Relaxed crystal structures

Tl2Sr2O5 (Ima2), relaxed in r2SCAN:
{"group": "Ima2", "cell": {"a": 16.086, "b": 6.215, "c": 6.005}, "sites": [["Sr", "8c", 0.1097, 0.018, 0], ["Tl", "4a", 0, 0, 0.4832], ["Tl", "4b", 0.25, 0.549, 0.0167], ["O", "4b", 0.25, 0.615, 0.3817], ["O", "8c", 0.026, 0.7403, 0.2396], ["O", "8c", 0.1392, 0.101, 0.4109]]}
